Relaxed point defects in Rb3TcN3 (P21/c)

Each is one defect in a periodic cell, named by the atoms that it adds and removes. Nearby atoms may have rearranged, and its site needn't be the most stable one. Unless it was free, the lattice is the bulk crystal's, which may come from another functional.

One interstitial H atom (HN24Rb24Tc8, charge +1), loosely relaxed in r2SCAN:
57
Lattice="7.7263 -7.0025 -0.0148 7.7263 7.0025 -0.0148 -1.0453 0 11.2594" pbc="T T T"
N 9.515 -1.447 0.408
N 1.785 -1.407 0.475
Tc 8.829 -3.066 0.627
Rb 12.55 -1.276 0.719
Tc 8.819 3.975 0.69
Rb 4.881 -1.261 0.767
N 6.886 -3.081 0.994
N 6.872 3.962 1.017
Rb 7.801 -6.357 1.737
Rb 7.877 0.631 1.725
N 9.717 -4.025 1.82
N 9.668 3.05 1.935
Rb 12.425 2.269 2.119
Rb 4.769 2.229 2.181
Rb 10.251 -1.267 3.391
Rb 2.482 -1.218 3.38
N 5.25 -0.499 3.729
N 13.016 -0.457 3.701
Rb 7.124 -2.848 3.819
Rb 7.099 4.079 3.84
N 8.089 0.433 4.567
N 0.363 0.523 4.643
Rb 10.108 2.237 4.829
Rb 2.445 2.298 4.786
Tc 6.146 0.428 4.94
Tc 13.834 0.514 4.91
N 5.399 -4.89 5.134
N 5.461 2.044 5.205
N 9.041 -2.1 6.03
N 8.866 4.988 6.036
Rb 4.168 -2.14 6.332
Tc 8.32 -0.492 6.274
Tc 0.466 -0.436 6.281
Rb 12.055 -2.265 6.402
N 6.382 -0.559 6.634
N 14.062 -0.409 6.667
Rb 7.04 -3.736 7.324
Rb 7.339 2.818 7.396
N 9.174 0.457 7.494
N 1.471 0.429 7.643
Rb 11.909 1.247 7.81
Rb 4.259 1.246 7.851
H 1.098 1.346 7.924
Rb 9.737 -2.285 9.042
Rb 1.98 -2.256 9.128
N 4.758 -3.044 9.321
N 4.777 3.952 9.336
Rb 6.61 -0.634 9.505
Rb 6.586 6.366 9.546
N 7.561 -4.002 10.157
N 7.589 3.038 10.236
Tc 5.625 -3.994 10.541
Rb 9.598 1.219 10.456
Rb 1.904 1.246 10.644
Tc 5.64 3.021 10.567
N 4.951 1.401 10.804
N 12.639 1.4 10.763

One interstitial H atom (HN24Rb24Tc8, charge -1), loosely relaxed in r2SCAN:
57
Lattice="7.7263 -7.0025 -0.0148 7.7263 7.0025 -0.0148 -1.0453 0 11.2594" pbc="T T T"
N 1.744 -1.55 0.288
N 9.512 -1.261 0.372
Tc 8.771 3.877 0.602
Tc 8.771 -2.856 0.663
Rb 12.608 -1.149 0.771
N 6.822 -2.844 0.939
Rb 4.676 -1.162 0.865
N 6.838 3.966 0.967
Rb 8.031 -6.317 1.716
Rb 7.714 0.641 1.736
N 9.662 2.954 1.839
N 9.52 -3.644 2.032
H 2.959 0.645 2.015
Rb 12.487 2.333 2.162
Rb 4.648 2.51 2.177
Rb 2.502 -1.436 3.445
Rb 10.203 -1.152 3.417
N 12.961 -0.517 3.71
Rb 7.118 4.114 3.829
Rb 7.187 -2.904 3.858
N 5.262 -0.65 3.921
N 0.333 0.361 4.588
N 8.08 0.417 4.578
Rb 2.47 2.027 4.642
Rb 10.121 2.223 4.842
Tc 13.854 0.424 4.912
Tc 6.148 0.434 4.975
N 5.432 2.065 5.123
N 5.468 -4.941 5.153
N 8.961 -2.096 6.119
N 8.937 4.831 6.089
Rb 11.978 -2.296 6.315
Tc 0.529 -0.546 6.319
Tc 8.302 -0.463 6.324
Rb 4.376 -2.26 6.361
N 14.031 -0.501 6.63
N 6.366 -0.381 6.736
Rb 7.372 -4.193 7.381
Rb 7.262 2.82 7.356
N 1.4 0.382 7.542
N 9.231 0.513 7.473
Rb 4.112 1.272 7.778
Rb 11.966 1.259 7.796
Rb 2 -2.328 9.033
Rb 9.703 -2.224 9.075
N 4.787 -3.074 9.24
N 4.722 3.974 9.282
Rb 6.514 -0.574 9.535
Rb 6.558 6.36 9.489
N 7.485 2.906 10.174
N 7.575 -3.911 10.256
Rb 9.625 1.262 10.442
Tc 5.628 -3.912 10.55
Tc 5.547 3.017 10.524
Rb 1.82 1.235 10.566
N 4.805 1.428 10.772
N 12.681 1.469 10.833

One interstitial H atom (HN24Rb24Tc8, atomic moments summing to 0.8 μB), loosely relaxed in r2SCAN:
57
Lattice="7.7263 -7.0025 -0.0148 7.7263 7.0025 -0.0148 -1.0453 0 11.2594" pbc="T T T"
N 9.52 -1.431 0.39
N 1.78 -1.407 0.477
Tc 8.834 -3.051 0.621
Rb 4.863 -1.286 0.741
Rb 12.562 -1.284 0.741
Tc 8.828 3.969 0.674
N 6.891 -3.079 0.99
N 6.883 3.931 1.024
Rb 7.822 -6.348 1.728
Rb 7.869 0.623 1.723
N 9.73 -4.001 1.815
N 9.703 3.023 1.884
Rb 12.447 2.227 2.124
Rb 4.768 2.246 2.203
Rb 2.512 -1.189 3.401
Rb 10.235 -1.248 3.392
N 5.296 -0.461 3.681
Rb 7.132 -2.873 3.818
N 12.976 -0.496 3.752
Rb 7.131 4.127 3.863
N 8.099 0.48 4.573
N 0.34 0.558 4.587
Rb 10.128 2.271 4.805
Tc 6.158 0.454 4.925
Tc 13.842 0.523 4.913
Rb 2.415 2.296 4.857
N 5.386 -4.848 5.093
N 5.458 2.066 5.184
N 9.043 -2.075 6.009
N 8.98 4.988 6.071
Tc 0.511 -0.43 6.241
Rb 4.26 -2.227 6.331
Tc 8.316 -0.475 6.271
Rb 12.1 -2.205 6.376
N 6.373 -0.533 6.614
N 14.062 -0.281 6.688
Rb 7.179 -3.923 7.281
Rb 7.336 2.837 7.373
N 9.155 0.45 7.52
N 1.375 0.53 7.742
Rb 4.188 1.222 7.819
Rb 11.899 1.303 7.766
H 0.668 1.01 8.319
Rb 9.729 -2.316 9.004
Rb 1.975 -2.206 9.072
N 4.76 -3.036 9.327
N 4.758 3.938 9.351
Rb 6.616 -0.647 9.464
Rb 6.566 6.327 9.515
N 7.573 -3.995 10.162
N 7.589 3.049 10.214
Rb 9.613 1.236 10.446
Tc 5.634 -3.993 10.532
Rb 1.937 1.27 10.641
Tc 5.643 3.005 10.564
N 4.97 1.378 10.792
N 12.651 1.398 10.75
